Relaxed structures from a DFT study of C2 adsorbed on Al-terminated θ-CuAl2(001)

They can include metastable forms and reference structures, such as a clean host or a free molecule. Learned potentials proposed many of the starting structures, and made any amorphous part.

A slab (Al64C2Cu24), relaxed in rev-vdW-DF2 with the first 48 atoms held:
90
Lattice="12.0884 0 0 0 12.0884 0 0 0 22.5" pbc="T T F"
Al 3.979 0.957 6
Al 10.023 0.957 6
Al 0.957 2.065 6
Al 7.001 2.065 6
Al 5.088 3.979 6
Al 11.132 3.979 6
Al 2.065 5.088 6
Al 8.11 5.088 6
Al 3.979 7.001 6
Al 10.023 7.001 6
Al 0.957 8.11 6
Al 7.001 8.11 6
Al 5.088 10.023 6
Al 11.132 10.023 6
Al 2.065 11.132 6
Al 8.11 11.132 6
Cu 0 0 7.218
Cu 6.044 0 7.218
Cu 3.022 3.022 7.218
Cu 9.066 3.022 7.218
Cu 0 6.044 7.218
Cu 6.044 6.044 7.218
Cu 3.022 9.066 7.218
Cu 9.066 9.066 7.218
Al 2.065 0.957 8.435
Al 8.11 0.957 8.435
Al 5.088 2.065 8.435
Al 11.132 2.065 8.435
Al 0.957 3.979 8.435
Al 7.001 3.979 8.435
Al 3.979 5.088 8.435
Al 10.023 5.088 8.435
Al 2.065 7.001 8.435
Al 8.11 7.001 8.435
Al 5.088 8.11 8.435
Al 11.132 8.11 8.435
Al 0.957 10.023 8.435
Al 7.001 10.023 8.435
Al 3.979 11.132 8.435
Al 10.023 11.132 8.435
Cu 0 0 9.653
Cu 6.044 0 9.653
Cu 3.022 3.022 9.653
Cu 9.066 3.022 9.653
Cu 0 6.044 9.653
Cu 6.044 6.044 9.653
Cu 3.022 9.066 9.653
Cu 9.066 9.066 9.653
Al 3.955 0.94 10.834
Al 10.015 0.945 10.804
Al 0.944 2.05 10.837
Al 6.994 2.092 10.803
Al 5.1 3.994 10.837
Al 11.139 3.953 10.803
Al 2.089 5.105 10.835
Al 8.117 5.099 10.804
Al 0.953 8.103 10.796
Al 6.98 8.113 10.824
Al 5.091 10.029 10.796
Al 11.153 10.02 10.824
Al 3.991 7.024 10.859
Al 10.029 6.972 10.853
Al 2.053 11.108 10.859
Al 8.104 11.161 10.853
Cu 9.066 9.066 11.975
Cu 6.056 0.042 12.136
Cu 3.022 3.022 12.143
Cu 9.066 3.022 12.06
Cu 12.076 6.002 12.136
Cu 6.056 6.088 12.162
Cu 3.022 9.066 12.151
Cu 12.076 12.045 12.162
Al 2.132 0.879 13.108
Al 8.115 1.061 13.127
Al 5.192 2.205 13.072
Al 0.852 3.839 13.072
Al 10.018 4.984 13.127
Al 3.912 5.165 13.108
Al 5.224 8.283 13.077
Al 0.819 9.849 13.077
Al 11.036 2 13.19
Al 7.097 4.044 13.19
Al 2.039 7.005 13.154
Al 4.005 11.128 13.153
Al 8.134 6.831 13.328
Al 9.998 11.302 13.33
Al 11.137 7.91 13.391
Al 6.994 10.223 13.391
C 9.248 8.398 13.948
C 8.883 9.735 13.948

A slab (Al64C2Cu24), relaxed in rev-vdW-DF2 with the first 48 atoms held:
90
Lattice="12.0884 0 0 0 12.0884 0 0 0 22.5" pbc="T T F"
Al 3.979 0.957 6
Al 10.023 0.957 6
Al 0.957 2.065 6
Al 7.001 2.065 6
Al 5.088 3.979 6
Al 11.132 3.979 6
Al 2.065 5.088 6
Al 8.11 5.088 6
Al 3.979 7.001 6
Al 10.023 7.001 6
Al 0.957 8.11 6
Al 7.001 8.11 6
Al 5.088 10.023 6
Al 11.132 10.023 6
Al 2.065 11.132 6
Al 8.11 11.132 6
Cu 0 0 7.218
Cu 6.044 0 7.218
Cu 3.022 3.022 7.218
Cu 9.066 3.022 7.218
Cu 0 6.044 7.218
Cu 6.044 6.044 7.218
Cu 3.022 9.066 7.218
Cu 9.066 9.066 7.218
Al 2.065 0.957 8.435
Al 8.11 0.957 8.435
Al 5.088 2.065 8.435
Al 11.132 2.065 8.435
Al 0.957 3.979 8.435
Al 7.001 3.979 8.435
Al 3.979 5.088 8.435
Al 10.023 5.088 8.435
Al 2.065 7.001 8.435
Al 8.11 7.001 8.435
Al 5.088 8.11 8.435
Al 11.132 8.11 8.435
Al 0.957 10.023 8.435
Al 7.001 10.023 8.435
Al 3.979 11.132 8.435
Al 10.023 11.132 8.435
Cu 0 0 9.653
Cu 6.044 0 9.653
Cu 3.022 3.022 9.653
Cu 9.066 3.022 9.653
Cu 0 6.044 9.653
Cu 6.044 6.044 9.653
Cu 3.022 9.066 9.653
Cu 9.066 9.066 9.653
Al 11.19 3.921 10.72
Al 6.945 8.166 10.721
Al 10.019 0.936 10.815
Al 0.991 2.031 10.835
Al 7.006 2.094 10.785
Al 5.115 3.984 10.785
Al 2.085 5.091 10.816
Al 8.121 5.1 10.847
Al 3.958 6.996 10.815
Al 10.011 6.99 10.847
Al 0.928 8.104 10.784
Al 11.126 9.995 10.784
Al 5.053 10.057 10.835
Al 8.114 11.152 10.816
Al 3.979 0.957 10.858
Al 2.064 11.131 10.859
Cu 9.08 3.019 12.107
Cu 0.001 6.03 12.108
Cu 6.041 6.058 12.106
Cu 9.051 9.067 12.107
Cu 6.037 0.076 12.156
Cu 3.098 3.015 12.155
Cu 2.945 9.073 12.156
Cu 0.007 12.011 12.155
Al 2.094 0.929 13.148
Al 8.158 0.944 13.116
Al 11.19 2.048 13.1
Al 5.415 2.393 13.069
Al 0.973 3.919 13.1
Al 10.23 4.878 13.119
Al 3.967 5.135 13.117
Al 2.076 6.953 13.117
Al 7.891 7.217 13.127
Al 5.068 8.167 13.1
Al 0.625 9.692 13.069
Al 6.941 10.04 13.099
Al 9.976 11.141 13.117
Al 3.95 11.161 13.148
Al 7.317 4.296 13.447
Al 10.81 7.79 13.451
C 8.599 5.581 14.402
C 9.524 6.507 14.404

A slab (Al64C2Cu24), relaxed in rev-vdW-DF2 with the first 48 atoms held:
90
Lattice="12.0884 0 0 0 12.0884 0 0 0 22.5" pbc="T T F"
Al 3.979 0.957 6
Al 10.023 0.957 6
Al 0.957 2.065 6
Al 7.001 2.065 6
Al 5.088 3.979 6
Al 11.132 3.979 6
Al 2.065 5.088 6
Al 8.11 5.088 6
Al 3.979 7.001 6
Al 10.023 7.001 6
Al 0.957 8.11 6
Al 7.001 8.11 6
Al 5.088 10.023 6
Al 11.132 10.023 6
Al 2.065 11.132 6
Al 8.11 11.132 6
Cu 0 0 7.218
Cu 6.044 0 7.218
Cu 3.022 3.022 7.218
Cu 9.066 3.022 7.218
Cu 0 6.044 7.218
Cu 6.044 6.044 7.218
Cu 3.022 9.066 7.218
Cu 9.066 9.066 7.218
Al 2.065 0.957 8.435
Al 8.11 0.957 8.435
Al 5.088 2.065 8.435
Al 11.132 2.065 8.435
Al 0.957 3.979 8.435
Al 7.001 3.979 8.435
Al 3.979 5.088 8.435
Al 10.023 5.088 8.435
Al 2.065 7.001 8.435
Al 8.11 7.001 8.435
Al 5.088 8.11 8.435
Al 11.132 8.11 8.435
Al 0.957 10.023 8.435
Al 7.001 10.023 8.435
Al 3.979 11.132 8.435
Al 10.023 11.132 8.435
Cu 0 0 9.653
Cu 6.044 0 9.653
Cu 3.022 3.022 9.653
Cu 9.066 3.022 9.653
Cu 0 6.044 9.653
Cu 6.044 6.044 9.653
Cu 3.022 9.066 9.653
Cu 9.066 9.066 9.653
Al 3.972 0.939 10.814
Al 10.031 0.927 10.781
Al 0.935 2.09 10.785
Al 5.118 3.949 10.807
Al 11.14 3.981 10.814
Al 2.063 5.11 10.819
Al 8.128 5.095 10.814
Al 3.956 7.003 10.819
Al 10.035 7.008 10.795
Al 6.977 8.131 10.785
Al 5.085 10.014 10.814
Al 11.134 10.021 10.838
Al 2.058 11.119 10.795
Al 8.139 11.124 10.781
Al 7.015 2.051 10.884
Al 0.922 8.144 10.852
Cu 0.024 0 12.095
Cu 3.036 3.042 12.1
Cu 6.024 6.03 12.1
Cu 9.066 9.042 12.095
Cu 6.132 0.011 12.158
Cu 9.056 2.934 12.158
Cu 12.055 6.092 12.168
Cu 2.973 9.1 12.168
Al 8.487 0.579 13.076
Al 2.09 1.062 13.1
Al 5.116 2.101 13.118
Al 11.191 2.097 13.095
Al 0.949 3.971 13.109
Al 6.966 3.951 13.119
Al 9.931 5.02 13.097
Al 3.97 5.096 13.114
Al 2.129 6.937 13.074
Al 8.004 6.976 13.1
Al 5.094 8.118 13.11
Al 6.969 9.964 13.095
Al 4.046 11.224 13.097
Al 10.412 10.743 13.394
Al 10.582 7.619 13.456
Al 1.446 10.572 13.457
C 11.271 8.991 14.665
C 0.074 9.886 14.667

A slab (Al64C2Cu24), relaxed in rev-vdW-DF2 with the first 48 atoms held:
90
Lattice="12.0884 0 0 0 12.0884 0 0 0 22.5" pbc="T T F"
Al 3.979 0.957 6
Al 10.023 0.957 6
Al 0.957 2.065 6
Al 7.001 2.065 6
Al 5.088 3.979 6
Al 11.132 3.979 6
Al 2.065 5.088 6
Al 8.11 5.088 6
Al 3.979 7.001 6
Al 10.023 7.001 6
Al 0.957 8.11 6
Al 7.001 8.11 6
Al 5.088 10.023 6
Al 11.132 10.023 6
Al 2.065 11.132 6
Al 8.11 11.132 6
Cu 0 0 7.218
Cu 6.044 0 7.218
Cu 3.022 3.022 7.218
Cu 9.066 3.022 7.218
Cu 0 6.044 7.218
Cu 6.044 6.044 7.218
Cu 3.022 9.066 7.218
Cu 9.066 9.066 7.218
Al 2.065 0.957 8.435
Al 8.11 0.957 8.435
Al 5.088 2.065 8.435
Al 11.132 2.065 8.435
Al 0.957 3.979 8.435
Al 7.001 3.979 8.435
Al 3.979 5.088 8.435
Al 10.023 5.088 8.435
Al 2.065 7.001 8.435
Al 8.11 7.001 8.435
Al 5.088 8.11 8.435
Al 11.132 8.11 8.435
Al 0.957 10.023 8.435
Al 7.001 10.023 8.435
Al 3.979 11.132 8.435
Al 10.023 11.132 8.435
Cu 0 0 9.653
Cu 6.044 0 9.653
Cu 3.022 3.022 9.653
Cu 9.066 3.022 9.653
Cu 0 6.044 9.653
Cu 6.044 6.044 9.653
Cu 3.022 9.066 9.653
Cu 9.066 9.066 9.653
Al 3.965 0.943 10.826
Al 10.004 0.947 10.799
Al 0.927 2.097 10.815
Al 6.999 2.084 10.82
Al 5.105 3.977 10.819
Al 11.103 4.008 10.816
Al 2.074 5.105 10.798
Al 3.97 6.982 10.799
Al 0.939 8.112 10.821
Al 7.029 8.082 10.815
Al 5.118 9.993 10.815
Al 11.134 10.006 10.819
Al 2.079 11.145 10.826
Al 8.128 11.14 10.798
Al 8.133 5.111 10.86
Al 9.999 6.977 10.86
Cu 6.037 0.015 12.118
Cu 3.036 3.014 12.118
Cu 9.082 3.038 12.132
Cu 12.071 6.03 12.131
Cu 6.062 6.061 12.131
Cu 9.051 9.049 12.13
Cu 3.008 9.072 12.118
Cu 0.007 12.076 12.117
Al 2.099 0.923 13.1
Al 8.136 0.926 13.103
Al 11.18 2.018 13.092
Al 5.142 2.121 13.098
Al 1.013 3.943 13.099
Al 6.988 3.967 13.114
Al 3.954 5.109 13.104
Al 2.096 6.974 13.101
Al 11.148 8.127 13.11
Al 5.038 8.156 13.094
Al 0.906 9.973 13.1
Al 6.962 10.077 13.097
Al 3.947 11.163 13.102
Al 10.001 11.158 13.104
Al 10.493 4.619 13.463
Al 7.642 7.469 13.462
C 9.506 5.601 14.789
C 8.624 6.483 14.789

A slab (Al64C2Cu24), relaxed in rev-vdW-DF2 with the first 48 atoms held:
90
Lattice="12.0884 0 0 0 12.0884 0 0 0 22.5" pbc="T T F"
Al 3.979 0.957 6
Al 10.023 0.957 6
Al 0.957 2.065 6
Al 7.001 2.065 6
Al 5.088 3.979 6
Al 11.132 3.979 6
Al 2.065 5.088 6
Al 8.11 5.088 6
Al 3.979 7.001 6
Al 10.023 7.001 6
Al 0.957 8.11 6
Al 7.001 8.11 6
Al 5.088 10.023 6
Al 11.132 10.023 6
Al 2.065 11.132 6
Al 8.11 11.132 6
Cu 0 0 7.218
Cu 6.044 0 7.218
Cu 3.022 3.022 7.218
Cu 9.066 3.022 7.218
Cu 0 6.044 7.218
Cu 6.044 6.044 7.218
Cu 3.022 9.066 7.218
Cu 9.066 9.066 7.218
Al 2.065 0.957 8.435
Al 8.11 0.957 8.435
Al 5.088 2.065 8.435
Al 11.132 2.065 8.435
Al 0.957 3.979 8.435
Al 7.001 3.979 8.435
Al 3.979 5.088 8.435
Al 10.023 5.088 8.435
Al 2.065 7.001 8.435
Al 8.11 7.001 8.435
Al 5.088 8.11 8.435
Al 11.132 8.11 8.435
Al 0.957 10.023 8.435
Al 7.001 10.023 8.435
Al 3.979 11.132 8.435
Al 10.023 11.132 8.435
Cu 0 0 9.653
Cu 6.044 0 9.653
Cu 3.022 3.022 9.653
Cu 9.066 3.022 9.653
Cu 0 6.044 9.653
Cu 6.044 6.044 9.653
Cu 3.022 9.066 9.653
Cu 9.066 9.066 9.653
Al 3.958 0.948 10.806
Al 10.004 0.946 10.771
Al 6.979 2.079 10.812
Al 5.084 3.961 10.823
Al 2.077 5.107 10.771
Al 8.107 5.107 10.82
Al 3.963 7.003 10.826
Al 10.003 7.003 10.82
Al 0.943 8.132 10.812
Al 6.981 8.13 10.805
Al 5.085 10.025 10.836
Al 11.149 10.026 10.823
Al 8.108 11.147 10.826
Al 2.073 11.152 10.806
Al 0.966 2.055 10.901
Al 11.162 3.949 10.875
Cu -0.001 0.018 12.11
Cu 3.004 3.023 12.11
Cu 9.048 3.054 12.124
Cu 6.019 6.034 12.126
Cu 12.056 6.062 12.123
Cu 3.028 9.088 12.13
Cu 9.076 9.091 12.126
Cu 6.023 12.083 12.13
Al 8.102 0.957 13.11
Al 5.055 2.055 13.133
Al 6.916 3.915 13.093
Al 3.908 5.124 13.092
Al 9.921 5.19 13.085
Al 2.065 7.008 13.11
Al 8.075 7.036 13.126
Al 5.121 8.137 13.107
Al 11.194 8.193 13.094
Al 6.973 9.99 13.107
Al 0.966 10.054 13.133
Al 9.986 11.202 13.092
Al 3.853 11.257 13.077
Al 10.969 1.977 13.165
Al 1.044 4.14 13.163
Al 2.02 1.003 13.33
C 0.872 2.15 14.502
C 12.056 3.054 14.554
